Relaxed structures from a DFT study of Sb on Ga's site in free-standing monolayer GaSe

They can include metastable forms and reference structures, such as a clean host or a free molecule. Learned potentials proposed many of the starting structures, and made any amorphous part.

A slab (Ga71SbSe72, charge +1, net moment 1 μB), relaxed in HSE06:
144
Lattice="22.6561 0 0 -11.328 19.6207 0 0 0 21" pbc="T T F"
Se 7.523 15.226 7.949
Se 11.328 15.224 7.92
Se -9.346 18.472 7.892
Se 9.347 18.472 7.893
Se 7.545 2.185 8.013
Se 11.328 2.181 8.008
Se 15.111 2.185 8.013
Se 5.658 5.446 8.015
Se 9.437 5.444 8.003
Se 13.219 5.444 8.002
Se 16.998 5.446 8.015
Se -3.765 8.707 8.005
Se 0 8.706 8.025
Se 3.765 8.707 8.005
Se 7.545 8.705 7.992
Se 11.328 8.703 7.984
Se 15.111 8.705 7.992
Se -5.65 11.972 7.98
Se -1.883 11.983 7.999
Se 1.883 11.983 7.999
Se 5.65 11.971 7.979
Se 9.432 11.965 7.964
Se 13.224 11.965 7.964
Se -7.524 15.227 7.951
Se -3.766 15.257 7.985
Se 0 15.261 7.995
Se 3.766 15.257 7.985
Se -5.649 18.535 7.988
Se -1.885 18.535 8.001
Se 1.885 18.535 8
Se 5.65 18.535 7.989
Se 0 2.173 8.07
Se 3.754 2.207 8.05
Se 18.904 2.207 8.05
Se -1.875 5.422 8.081
Se 1.876 5.422 8.08
Ga 11.329 19.477 8.823
Ga 3.808 0.01 9.127
Ga 18.849 0.01 9.128
Ga 5.66 9.798 9.147
Ga 9.439 9.789 9.136
Ga 13.217 9.789 9.135
Ga 16.996 9.798 9.147
Ga 7.543 13.048 9.12
Ga 11.328 13.041 9.103
Ga 15.113 13.048 9.12
Ga -3.773 13.074 9.142
Ga 3.773 13.074 9.142
Ga -5.654 16.341 9.125
Ga 5.654 16.34 9.125
Ga 9.428 16.287 9.059
Ga 13.228 16.288 9.06
Ga -1.884 16.352 9.149
Ga 1.884 16.352 9.149
Ga 7.566 0.006 9.158
Ga 11.328 0.004 9.16
Ga 15.09 0.006 9.158
Ga 5.677 3.282 9.183
Ga 9.443 3.272 9.164
Ga 13.214 3.272 9.163
Ga 16.98 3.282 9.183
Ga 3.786 6.544 9.182
Ga 7.555 6.535 9.161
Ga 11.328 6.532 9.153
Ga 15.102 6.535 9.16
Ga 18.871 6.545 9.182
Ga 0.001 6.551 9.216
Ga -1.888 9.809 9.166
Ga 1.888 9.809 9.166
Ga 0 13.081 9.152
Ga -1.886 3.264 9.267
Ga 1.887 3.264 9.266
Ga 9.439 16.254 11.511
Ga 13.215 16.259 11.512
Ga 3.834 0.038 11.583
Ga 7.565 0.01 11.615
Ga 11.328 0.005 11.617
Ga 15.09 0.01 11.615
Ga 18.822 0.037 11.584
Sb -0.005 0.111 11.557
Ga 5.677 3.288 11.64
Ga 9.444 3.274 11.621
Ga 13.213 3.274 11.621
Ga 16.981 3.287 11.64
Ga 7.56 6.541 11.618
Ga 11.328 6.536 11.61
Ga 15.097 6.54 11.618
Ga -3.804 6.585 11.635
Ga 3.804 6.585 11.635
Ga -1.894 9.831 11.624
Ga 1.894 9.831 11.624
Ga 5.673 9.819 11.604
Ga 9.442 9.794 11.593
Ga 13.214 9.794 11.592
Ga 16.984 9.82 11.604
Ga 11.328 13.038 11.562
Ga -3.78 13.086 11.599
Ga 0 13.092 11.608
Ga 3.779 13.085 11.599
Ga 7.551 13.056 11.577
Ga 15.104 13.058 11.578
Ga -5.661 16.345 11.58
Ga 5.66 16.343 11.58
Ga -1.887 16.356 11.605
Ga 1.887 16.356 11.605
Ga -1.875 3.347 11.738
Ga 1.877 3.348 11.737
Ga 0.001 6.588 11.669
Se 9.443 11.985 12.735
Se 13.213 11.985 12.735
Se 11.328 15.24 12.703
Se -7.563 15.256 12.722
Se 7.562 15.254 12.723
Se -9.412 18.463 12.712
Se 9.408 18.457 12.713
Se 3.78 2.174 12.796
Se 7.556 2.18 12.782
Se 11.329 2.18 12.775
Se 15.101 2.179 12.782
Se 18.878 2.173 12.797
Se -1.921 5.537 12.822
Se 1.922 5.537 12.822
Se 5.674 5.462 12.791
Se 9.444 5.452 12.773
Se 13.213 5.451 12.773
Se 16.983 5.462 12.791
Se 7.557 8.726 12.761
Se 11.328 8.719 12.756
Se 15.1 8.725 12.76
Se -3.792 8.758 12.782
Se 0 8.768 12.798
Se 3.792 8.758 12.783
Se -5.673 12.002 12.753
Se -1.894 12.013 12.765
Se 1.894 12.014 12.766
Se 5.673 12.002 12.753
Se -3.787 15.269 12.751
Se 0 15.271 12.762
Se 3.786 15.269 12.751
Se -5.673 18.523 12.753
Se -1.89 18.53 12.769
Se 1.889 18.53 12.77
Se 5.671 18.522 12.753
Se 0.002 2.516 13.108

A slab (Ga71SbSe72), relaxed in HSE06:
144
Lattice="22.6561 0 0 -11.328 19.6207 0 0 0 21" pbc="T T F"
Se 11.328 15.22 7.741
Se -9.328 18.459 7.665
Se 9.327 18.46 7.66
Se 7.536 8.692 7.848
Se 11.327 8.692 7.83
Se 15.119 8.693 7.845
Se -5.64 11.958 7.819
Se 5.641 11.96 7.822
Se 9.428 11.954 7.793
Se 13.228 11.954 7.792
Se -7.508 15.211 7.772
Se 7.512 15.213 7.776
Se -3.759 15.255 7.828
Se 0.001 15.26 7.846
Se 3.761 15.255 7.828
Se -5.653 18.542 7.843
Se 5.653 18.543 7.841
Se 7.524 2.188 7.888
Se 11.326 2.182 7.872
Se 15.128 2.189 7.884
Se 5.642 5.433 7.896
Se 9.429 5.437 7.866
Se 13.223 5.438 7.864
Se 17.011 5.435 7.89
Se -3.751 8.69 7.871
Se 0 8.682 7.917
Se 3.751 8.69 7.875
Se -1.878 11.972 7.859
Se 1.88 11.972 7.86
Se -1.888 18.539 7.857
Se 1.888 18.54 7.857
Se -0.002 2.11 8.006
Se 3.699 2.223 8.001
Se 18.953 2.225 7.994
Se -1.858 5.375 8.049
Se 1.857 5.374 8.052
Ga 11.325 19.343 8.734
Ga 11.328 13.044 8.922
Ga 15.118 13.043 8.947
Ga -9.416 16.305 8.86
Ga 9.419 16.31 8.862
Ga 7.556 0.004 9.019
Ga 11.328 0.002 9.017
Ga 15.101 0.005 9.017
Ga 9.431 3.266 9.028
Ga 13.222 3.266 9.026
Ga 7.54 6.524 9.025
Ga 11.327 6.524 9.006
Ga 15.114 6.525 9.021
Ga -5.649 9.789 8.996
Ga -1.884 9.799 9.039
Ga 1.883 9.799 9.041
Ga 5.648 9.79 8.999
Ga 9.435 9.785 8.975
Ga 13.22 9.785 8.973
Ga 7.539 13.045 8.95
Ga -3.771 13.071 8.986
Ga 0 13.079 9.006
Ga 3.772 13.073 8.987
Ga -5.657 16.339 8.96
Ga 5.657 16.342 8.96
Ga -1.885 16.352 8.997
Ga 1.886 16.353 8.997
Ga -7.556 19.607 8.986
Ga 7.557 19.609 8.982
Ga 5.65 3.273 9.082
Ga 17.002 3.276 9.076
Ga 3.776 6.532 9.079
Ga 18.877 6.533 9.074
Ga -0.001 6.543 9.161
Ga -1.816 3.213 9.288
Ga 1.81 3.212 9.293
Sb 0.029 0.177 11.348
Ga 9.449 16.309 11.316
Ga 13.22 16.288 11.314
Ga 3.798 0.021 11.446
Ga 18.864 0.031 11.441
Ga 9.441 9.798 11.431
Ga 13.214 9.798 11.429
Ga 11.328 13.049 11.377
Ga -3.783 13.092 11.442
Ga 3.785 13.095 11.443
Ga 7.559 13.072 11.405
Ga 15.103 13.065 11.403
Ga -5.667 16.346 11.415
Ga 5.671 16.35 11.415
Ga 7.554 0.008 11.476
Ga 11.33 0.003 11.473
Ga 15.107 0.011 11.474
Ga 5.642 3.28 11.536
Ga 9.432 3.267 11.485
Ga 13.219 3.268 11.483
Ga 17.006 3.285 11.529
Ga 7.548 6.534 11.482
Ga 11.326 6.532 11.462
Ga 15.104 6.536 11.479
Ga -3.805 6.605 11.519
Ga 3.8 6.603 11.525
Ga -5.672 9.83 11.452
Ga -1.895 9.838 11.497
Ga 1.894 9.839 11.499
Ga 5.672 9.832 11.455
Ga 0.001 13.1 11.462
Ga -1.889 16.359 11.453
Ga 1.892 16.36 11.453
Ga -0.002 6.6 11.612
Ga -1.753 3.327 11.789
Ga 1.739 3.324 11.795
Se 11.33 15.25 12.493
Se -7.571 15.252 12.539
Se 7.581 15.265 12.536
Se -9.431 18.438 12.537
Se 9.456 18.471 12.53
Se 11.327 2.178 12.63
Se 15.1 2.176 12.648
Se 9.444 5.452 12.629
Se 13.209 5.452 12.627
Se 7.559 8.733 12.605
Se 11.328 8.723 12.594
Se 15.095 8.733 12.603
Se -5.681 12.014 12.591
Se -1.898 12.033 12.618
Se 1.899 12.034 12.619
Se 5.685 12.02 12.592
Se 9.448 11.992 12.56
Se 13.209 11.992 12.558
Se -3.79 15.273 12.591
Se 0.002 15.28 12.61
Se 3.794 15.276 12.591
Se -5.677 18.512 12.597
Se -1.889 18.529 12.621
Se 1.895 18.531 12.62
Se 5.686 18.517 12.595
Se 3.768 2.146 12.683
Se 7.552 2.173 12.651
Se 18.875 2.154 12.68
Se 5.676 5.467 12.673
Se 16.976 5.471 12.669
Se -1.959 5.598 12.733
Se 1.952 5.597 12.739
Se -3.808 8.791 12.653
Se -0.001 8.811 12.693
Se 3.807 8.792 12.655
Se -0.012 2.754 13.34

A slab (Ga71SbSe72), relaxed in HSE06:
144
Lattice="22.6561 0 0 -11.328 19.6207 0 0 0 21" pbc="T T F"
Se 3.813 2.201 7.738
Se 0.008 2.314 7.659
Se -9.32 18.47 7.659
Se 7.591 2.189 7.792
Se 11.362 2.182 7.846
Se -1.902 5.456 7.839
Se 1.911 5.513 7.771
Se 5.692 5.479 7.792
Se 9.466 5.465 7.829
Se -0.002 8.739 7.827
Se 7.57 8.748 7.845
Se 3.793 8.758 7.819
Se -1.886 11.992 7.845
Se -7.554 15.245 7.84
Se -3.761 15.25 7.827
Se -5.599 18.519 7.773
Se -1.847 18.527 7.82
Se 15.131 2.172 7.891
Se 13.233 5.45 7.865
Se 17 5.425 7.885
Se -3.782 8.717 7.857
Se 11.337 8.735 7.864
Se 15.104 8.72 7.872
Se -5.67 11.987 7.857
Se 1.901 12.009 7.858
Se 5.679 12.028 7.87
Se 9.446 12.017 7.89
Se 13.198 12.009 7.884
Se 0.022 15.263 7.859
Se 3.811 15.281 7.914
Se 1.928 18.526 7.871
Se 18.881 2.094 7.995
Se 7.605 15.326 8.048
Se 11.254 15.303 7.994
Se 5.747 18.544 8.049
Se 9.504 18.567 8.005
Ga 0.244 0.14 8.729
Ga 3.825 0.003 8.859
Ga 7.592 0.008 8.948
Ga 1.916 3.313 8.857
Ga 5.697 3.289 8.92
Ga 3.803 6.571 8.947
Ga 11.356 -0.002 8.997
Ga -1.873 3.274 8.98
Ga 9.466 3.28 8.974
Ga 13.238 3.269 9.023
Ga 11.344 6.549 9.006
Ga 15.113 6.536 9.026
Ga 18.876 6.542 9.017
Ga 0.007 6.553 8.958
Ga 7.574 6.557 8.973
Ga -5.664 9.81 9.017
Ga -1.889 9.813 8.996
Ga 1.895 9.82 8.985
Ga 5.677 9.835 8.996
Ga 9.451 9.829 9.022
Ga 13.218 9.82 9.026
Ga -3.775 13.078 8.997
Ga 0.003 13.082 9.005
Ga 3.786 13.091 9.038
Ga 15.103 13.076 9.018
Ga -9.429 16.361 8.98
Ga -5.65 16.35 8.959
Ga -1.877 16.352 8.986
Ga 1.902 16.354 9.038
Ga 15.112 0.006 9.074
Ga 16.996 3.259 9.077
Ga 7.562 13.084 9.073
Ga 11.32 13.089 9.076
Ga 5.664 16.35 9.157
Ga 9.455 16.444 9.289
Ga 7.641 19.586 9.29
Ga 3.82 0.029 11.313
Ga 1.938 3.298 11.311
Sb 11.174 19.539 11.341
Ga 7.562 0.011 11.403
Ga 5.692 3.286 11.376
Ga 9.451 3.278 11.43
Ga 20.738 3.276 11.44
Ga 0.007 6.539 11.413
Ga 3.791 6.545 11.402
Ga 7.565 6.546 11.429
Ga 1.883 9.799 11.441
Ga 13.204 16.322 11.44
Ga -5.663 16.357 11.414
Ga -1.902 16.352 11.442
Ga 16.993 3.249 11.531
Ga 13.224 3.272 11.48
Ga 11.337 6.545 11.462
Ga 15.111 6.537 11.484
Ga 18.874 6.537 11.474
Ga -5.665 9.81 11.473
Ga -1.893 9.805 11.453
Ga 5.652 9.794 11.451
Ga 9.446 9.816 11.479
Ga 13.217 9.817 11.483
Ga 7.512 13.026 11.519
Ga -3.783 13.079 11.453
Ga -0.015 13.072 11.461
Ga 3.757 13.062 11.496
Ga 11.31 13.09 11.53
Ga 15.097 13.078 11.474
Ga 1.863 16.343 11.497
Ga -0.02 19.618 11.453
Ga 3.709 19.613 11.52
Ga 5.615 16.322 11.608
Ga 9.324 16.446 11.791
Ga 7.578 19.471 11.792
Se 0.072 2.22 12.528
Se 3.787 2.187 12.491
Se 1.904 5.433 12.535
Se -9.378 18.573 12.528
Se -5.674 18.553 12.536
Se 7.548 2.187 12.558
Se 11.315 2.182 12.603
Se -1.863 5.445 12.594
Se 5.668 5.443 12.557
Se 9.439 5.45 12.594
Se 13.214 5.455 12.628
Se 16.998 5.455 12.648
Se -3.771 8.718 12.62
Se -0.002 8.701 12.59
Se 3.765 8.692 12.59
Se 7.547 8.708 12.602
Se 11.331 8.716 12.627
Se 15.108 8.722 12.63
Se -5.664 11.996 12.62
Se -1.903 11.982 12.61
Se 1.858 11.961 12.617
Se 13.223 11.993 12.648
Se -0.041 15.249 12.617
Se -7.546 15.285 12.595
Se -3.795 15.269 12.591
Se -1.919 18.535 12.591
Se 15.083 2.184 12.67
Se 18.91 2.195 12.679
Se 5.62 11.929 12.652
Se 9.432 11.97 12.669
Se 7.46 15.129 12.732
Se 3.7 15.216 12.691
Se 11.356 15.277 12.679
Se 1.813 18.523 12.652
Se 5.505 18.516 12.733
Se 8.942 18.241 13.341

A slab (Ga71SbSe72, charge -1, net moment 1 μB), relaxed in HSE06:
144
Lattice="22.6561 0 0 -11.328 19.6207 0 0 0 21" pbc="T T F"
Se -9.29 18.429 7.604
Se 9.346 18.456 7.715
Se 13.225 11.958 7.846
Se -7.51 15.209 7.828
Se 11.31 15.232 7.83
Se 7.528 2.186 7.926
Se 11.333 2.181 7.925
Se 15.138 2.184 7.944
Se 5.642 5.434 7.934
Se 9.433 5.437 7.913
Se 13.228 5.435 7.919
Se 17.016 5.427 7.946
Se -3.753 8.695 7.919
Se 3.757 8.703 7.917
Se 7.538 8.697 7.897
Se 11.329 8.694 7.883
Se 15.12 8.692 7.901
Se -5.641 11.961 7.871
Se -1.877 11.976 7.908
Se 1.884 11.98 7.912
Se 5.646 11.971 7.876
Se 9.428 11.961 7.85
Se 7.527 15.23 7.869
Se -3.756 15.255 7.874
Se 0.007 15.264 7.901
Se 3.772 15.263 7.895
Se -5.65 18.542 7.886
Se -1.881 18.539 7.905
Se 1.902 18.539 7.915
Se 5.684 18.546 7.937
Se -0.009 2.157 7.981
Se 3.695 2.213 8.042
Se 0 8.691 7.959
Se 18.957 2.2 8.076
Se -1.862 5.382 8.098
Se 1.863 5.399 8.063
Ga 11.395 19.365 8.719
Ga -9.418 16.337 8.906
Ga -5.647 9.793 9.048
Ga 5.65 9.8 9.046
Ga 9.435 9.794 9.026
Ga 13.221 9.791 9.026
Ga 15.116 13.049 9.002
Ga -3.772 13.076 9.034
Ga 3.778 13.08 9.045
Ga 7.543 13.056 9.018
Ga 11.327 13.054 8.986
Ga -5.657 16.347 9.006
Ga 5.668 16.347 9.049
Ga 9.422 16.349 8.996
Ga -1.884 16.354 9.045
Ga -7.603 19.584 9.023
Ga 7.55 0 9.062
Ga 15.12 0.001 9.086
Ga 5.642 3.266 9.115
Ga 9.43 3.261 9.071
Ga 13.233 3.26 9.079
Ga 17.016 3.265 9.141
Ga -3.773 6.534 9.124
Ga 3.768 6.535 9.113
Ga 7.536 6.523 9.066
Ga 11.329 6.524 9.055
Ga 15.122 6.52 9.075
Ga -1.883 9.801 9.085
Ga 1.885 9.803 9.084
Ga 0.002 13.083 9.056
Ga 1.895 16.354 9.057
Ga 0.008 19.618 9.067
Ga 7.614 19.588 9.109
Ga 0.009 6.542 9.195
Ga -1.799 3.202 9.334
Ga 1.794 3.211 9.311
Sb 0.228 0.401 11.218
Ga 11.322 13.066 11.438
Ga 13.196 16.345 11.367
Ga 7.54 0.002 11.517
Ga 15.121 -0.001 11.54
Ga 9.43 3.263 11.527
Ga 13.23 3.262 11.536
Ga 7.543 6.531 11.523
Ga 11.328 6.532 11.51
Ga 15.114 6.531 11.531
Ga -5.67 9.835 11.503
Ga -1.893 9.836 11.543
Ga 1.893 9.836 11.542
Ga 5.668 9.834 11.501
Ga 9.44 9.806 11.482
Ga 13.215 9.806 11.482
Ga -3.785 13.096 11.49
Ga -0.001 13.1 11.511
Ga 3.785 13.096 11.502
Ga 7.553 13.082 11.47
Ga 15.095 13.08 11.455
Ga -5.673 16.357 11.461
Ga -1.894 16.36 11.502
Ga 1.894 16.359 11.513
Ga 5.678 16.353 11.505
Ga 9.434 16.417 11.462
Ga -7.606 19.608 11.484
Ga 0.002 19.618 11.523
Ga 5.633 3.271 11.567
Ga 17.027 3.267 11.593
Ga -3.797 6.602 11.569
Ga 0.01 6.588 11.649
Ga 3.786 6.597 11.561
Ga 7.646 19.575 11.578
Ga -1.744 3.297 11.837
Ga 1.73 3.286 11.803
Se 11.335 15.252 12.542
Se 7.557 8.729 12.647
Se 11.328 8.722 12.641
Se 15.097 8.733 12.65
Se -5.684 12.02 12.638
Se 5.678 12.009 12.648
Se 9.447 11.989 12.617
Se 13.209 11.993 12.611
Se 7.572 15.244 12.613
Se -7.582 15.269 12.571
Se -3.794 15.273 12.636
Se -9.482 18.463 12.6
Se -5.681 18.517 12.631
Se 3.765 2.136 12.695
Se 18.889 2.147 12.735
Se 7.549 2.173 12.687
Se 11.326 2.177 12.674
Se 15.103 2.174 12.706
Se 9.442 5.45 12.669
Se 5.671 5.463 12.703
Se 13.211 5.452 12.674
Se 16.982 5.468 12.72
Se -3.806 8.794 12.7
Se -0.001 8.806 12.731
Se 3.805 8.788 12.694
Se -1.9 12.032 12.663
Se 1.894 12.029 12.666
Se -0.005 15.278 12.659
Se 3.782 15.268 12.658
Se -1.895 18.531 12.664
Se 1.887 18.53 12.676
Se 5.674 18.519 12.666
Se 9.448 18.459 12.734
Se -1.949 5.594 12.768
Se 1.954 5.592 12.777
Se 0 2.769 13.396

A slab (Ga71SbSe72, charge -1, net moment 1 μB), relaxed in HSE06:
144
Lattice="22.6561 0 0 -11.328 19.6207 0 0 0 21" pbc="T T F"
Se -9.276 18.456 7.602
Se 0.019 2.301 7.711
Se 3.794 2.214 7.828
Se 7.586 2.192 7.844
Se 5.685 5.48 7.847
Se -5.598 18.524 7.826
Se 11.361 2.184 7.898
Se 15.137 2.175 7.943
Se -1.89 5.428 7.933
Se 17.006 5.423 7.939
Se 1.903 5.49 7.865
Se 9.464 5.467 7.881
Se 13.235 5.452 7.916
Se -3.776 8.709 7.911
Se -0.003 8.728 7.89
Se 3.785 8.749 7.874
Se 7.567 8.749 7.896
Se 11.336 8.737 7.912
Se 15.106 8.72 7.923
Se -5.668 11.984 7.904
Se -1.887 11.988 7.898
Se 1.896 12.004 7.91
Se 5.671 12.02 7.916
Se 9.444 12.022 7.934
Se 13.199 12.013 7.927
Se -7.554 15.247 7.887
Se -3.761 15.25 7.873
Se 0.018 15.262 7.906
Se -1.85 18.53 7.869
Se 1.922 18.527 7.917
Se 3.802 15.279 7.957
Se 11.26 15.318 8.043
Se 9.457 18.552 7.982
Se 18.902 2.106 8.074
Se 7.585 15.311 8.063
Se 5.738 18.545 8.095
Ga 0.256 0.073 8.717
Ga -7.528 19.613 8.904
Ga 7.586 0.01 9
Ga 1.881 3.289 8.993
Ga 5.688 3.29 8.983
Ga 9.46 3.28 9.023
Ga 0.006 6.543 9.045
Ga 3.794 6.563 9.014
Ga 7.565 6.557 9.024
Ga 1.89 9.814 9.042
Ga 5.667 9.832 9.045
Ga -3.776 13.08 9.044
Ga -9.433 16.418 9.022
Ga -5.657 16.351 9.005
Ga -1.881 16.353 9.032
Ga 0.025 19.619 9.045
Ga 15.112 0.004 9.121
Ga -1.827 3.235 9.106
Ga 13.244 3.268 9.071
Ga 17.009 3.256 9.137
Ga -3.768 6.53 9.082
Ga 15.122 6.535 9.076
Ga 11.344 6.551 9.053
Ga -5.657 9.809 9.065
Ga -1.887 9.807 9.053
Ga 9.448 9.837 9.066
Ga 13.219 9.827 9.07
Ga -7.552 13.086 9.062
Ga 0 13.082 9.054
Ga 3.782 13.091 9.083
Ga 7.553 13.093 9.112
Ga 11.321 13.105 9.116
Ga 1.899 16.355 9.083
Ga 5.668 16.346 9.193
Ga 9.445 16.465 9.315
Ga 7.656 19.582 9.333
Sb 11.094 19.226 11.213
Ga 3.773 0.024 11.365
Ga 5.675 3.287 11.435
Ga 7.549 0.012 11.453
Ga 1.829 3.245 11.459
Ga 9.445 3.277 11.479
Ga 13.23 3.27 11.528
Ga -3.766 6.53 11.535
Ga 0.005 6.532 11.501
Ga 3.776 6.542 11.467
Ga 7.556 6.547 11.48
Ga 11.336 6.548 11.508
Ga 15.119 6.536 11.533
Ga -5.66 9.814 11.521
Ga -1.892 9.805 11.51
Ga 1.879 9.799 11.499
Ga 5.646 9.799 11.5
Ga 9.444 9.827 11.523
Ga 13.218 9.827 11.527
Ga -7.559 13.094 11.517
Ga -3.786 13.085 11.5
Ga -0.017 13.076 11.509
Ga 3.757 13.068 11.541
Ga 1.863 16.346 11.541
Ga -9.456 16.41 11.484
Ga -5.673 16.359 11.46
Ga -1.905 16.355 11.489
Ga -0.023 19.618 11.501
Ga -1.8 3.215 11.575
Ga 17.013 3.245 11.589
Ga 7.508 13.046 11.56
Ga 11.313 13.111 11.567
Ga 5.628 16.322 11.646
Ga 3.713 19.612 11.567
Ga 9.347 16.483 11.808
Ga 7.602 19.486 11.837
Se 3.789 2.183 12.54
Se 7.547 2.189 12.609
Se 11.315 2.184 12.648
Se 1.912 5.445 12.608
Se 5.669 5.45 12.615
Se 9.439 5.453 12.639
Se 3.766 8.702 12.645
Se 7.548 8.715 12.646
Se -7.548 15.287 12.631
Se -3.795 15.273 12.635
Se -1.923 18.537 12.636
Se -9.402 18.608 12.597
Se -5.685 18.557 12.57
Se 0.066 2.211 12.73
Se 15.085 2.183 12.717
Se 18.914 2.193 12.732
Se -1.872 5.451 12.662
Se 13.214 5.457 12.672
Se 16.998 5.457 12.702
Se -3.775 8.725 12.672
Se -0.003 8.716 12.655
Se 11.33 8.722 12.668
Se 15.107 8.727 12.672
Se 5.62 11.935 12.693
Se -5.666 12 12.663
Se -1.905 11.989 12.657
Se 1.858 11.969 12.664
Se 9.433 11.982 12.704
Se 13.221 12 12.687
Se 3.701 15.223 12.729
Se -0.041 15.254 12.662
Se 11.361 15.297 12.695
Se 1.81 18.524 12.698
Se 7.46 15.136 12.776
Se 5.509 18.516 12.766
Se 8.93 18.242 13.398

A slab (Ga71SbSe72, charge -2), relaxed in HSE06:
144
Lattice="22.6561 0 0 -11.328 19.6207 0 0 0 21" pbc="T T F"
Se 0.029 2.411 7.546
Se -9.351 18.517 7.804
Se 3.812 2.15 7.935
Se 7.579 2.183 7.9
Se 11.35 2.18 7.927
Se 15.125 2.169 7.946
Se 16.999 5.437 7.944
Se -1.904 5.466 7.904
Se 1.918 5.508 7.876
Se 5.688 5.467 7.9
Se 9.461 5.467 7.926
Se 13.228 5.458 7.94
Se -3.789 8.731 7.938
Se -0.003 8.741 7.91
Se 3.793 8.748 7.918
Se -1.9 11.999 7.944
Se 1.893 12.001 7.945
Se -1.879 18.521 7.914
Se 1.893 18.519 7.936
Se 18.898 2.098 8.04
Se 11.336 8.748 7.964
Se 15.098 8.738 7.963
Se 7.572 8.752 7.951
Se -5.685 12.015 7.963
Se 5.676 12.017 7.961
Se 9.459 12.038 8.005
Se 13.195 12.036 8.003
Se -3.792 15.265 7.957
Se 0 15.259 7.95
Se 3.793 15.263 7.987
Se -5.66 18.535 7.987
Se 5.675 18.514 8.023
Se 9.42 18.5 7.953
Se -7.605 15.308 8.063
Se 7.599 15.31 8.141
Se 11.299 15.346 8.181
Ga 0.095 0.244 8.707
Ga 1.867 3.281 8.949
Ga -1.8 3.215 9.029
Ga -0.007 6.542 9.04
Ga 7.574 0.007 9.079
Ga 5.688 3.277 9.053
Ga 9.455 3.272 9.066
Ga 13.243 3.264 9.086
Ga 17.016 3.25 9.117
Ga -3.766 6.537 9.087
Ga 15.121 6.54 9.095
Ga 3.796 6.559 9.054
Ga 7.565 6.554 9.073
Ga 11.343 6.555 9.091
Ga -5.663 9.83 9.104
Ga -1.891 9.811 9.081
Ga 1.888 9.813 9.074
Ga 5.669 9.834 9.094
Ga 9.452 9.849 9.123
Ga 13.218 9.845 9.126
Ga -3.786 13.09 9.109
Ga -0.004 13.079 9.094
Ga 3.78 13.086 9.121
Ga -1.896 16.353 9.093
Ga 1.893 16.35 9.11
Ga 0.006 19.609 9.074
Ga 3.782 19.604 9.119
Ga -7.563 13.109 9.158
Ga 7.553 13.092 9.173
Ga 11.327 13.125 9.216
Ga -5.668 16.362 9.151
Ga 5.654 16.368 9.213
Ga -7.593 19.591 9.156
Ga -9.464 16.504 9.27
Ga 7.621 19.556 9.294
Ga 9.451 16.489 9.389
Sb 22.031 0.019 11.134
Ga 1.877 3.207 11.415
Ga -1.798 3.137 11.48
Ga 5.683 3.262 11.503
Ga 9.449 3.27 11.522
Ga 13.24 3.263 11.541
Ga -3.749 6.509 11.543
Ga -0.014 6.51 11.496
Ga 3.774 6.514 11.506
Ga 7.556 6.542 11.529
Ga 11.341 6.548 11.546
Ga -1.886 9.79 11.538
Ga 1.878 9.788 11.53
Ga 5.643 9.792 11.55
Ga -0.009 13.065 11.55
Ga -3.748 19.615 11.527
Ga -0.008 19.607 11.528
Ga 17.017 3.24 11.568
Ga 15.124 6.536 11.552
Ga -5.649 9.809 11.56
Ga 9.447 9.836 11.58
Ga 13.221 9.838 11.583
Ga 7.509 13.045 11.618
Ga -7.541 13.095 11.607
Ga -3.778 13.077 11.567
Ga 3.76 13.065 11.579
Ga -1.897 16.347 11.551
Ga 1.875 16.342 11.569
Ga -5.665 16.357 11.605
Ga -7.644 19.528 11.643
Ga 3.749 19.585 11.57
Ga 11.323 13.138 11.665
Ga 5.628 16.366 11.671
Ga -9.442 16.569 11.751
Ga 7.718 19.515 11.768
Ga 9.366 16.504 11.892
Se 0.086 2.086 12.632
Se 3.784 2.203 12.605
Se -1.865 5.413 12.648
Se 1.883 5.397 12.602
Se 7.57 2.188 12.672
Se 11.333 2.179 12.672
Se 15.101 2.175 12.706
Se 18.928 2.201 12.692
Se 5.671 5.445 12.664
Se 13.223 5.45 12.692
Se 17.003 5.446 12.7
Se 9.446 5.451 12.678
Se -3.765 8.698 12.693
Se 0.001 8.688 12.67
Se 3.757 8.679 12.68
Se 7.548 8.712 12.693
Se 11.333 8.716 12.714
Se 15.114 8.717 12.705
Se 5.614 11.927 12.742
Se -5.644 11.969 12.729
Se -1.888 11.966 12.698
Se 1.864 11.955 12.7
Se -7.527 15.242 12.742
Se -3.756 15.248 12.724
Se -0.02 15.242 12.7
Se -1.876 18.53 12.696
Se 1.832 18.524 12.711
Se -5.592 18.559 12.69
Se 9.429 11.981 12.772
Se 13.227 11.991 12.766
Se 3.713 15.222 12.751
Se 7.453 15.15 12.797
Se 11.344 15.302 12.812
Se 5.527 18.532 12.788
Se -9.17 18.484 13.117
Se 8.894 18.248 13.454
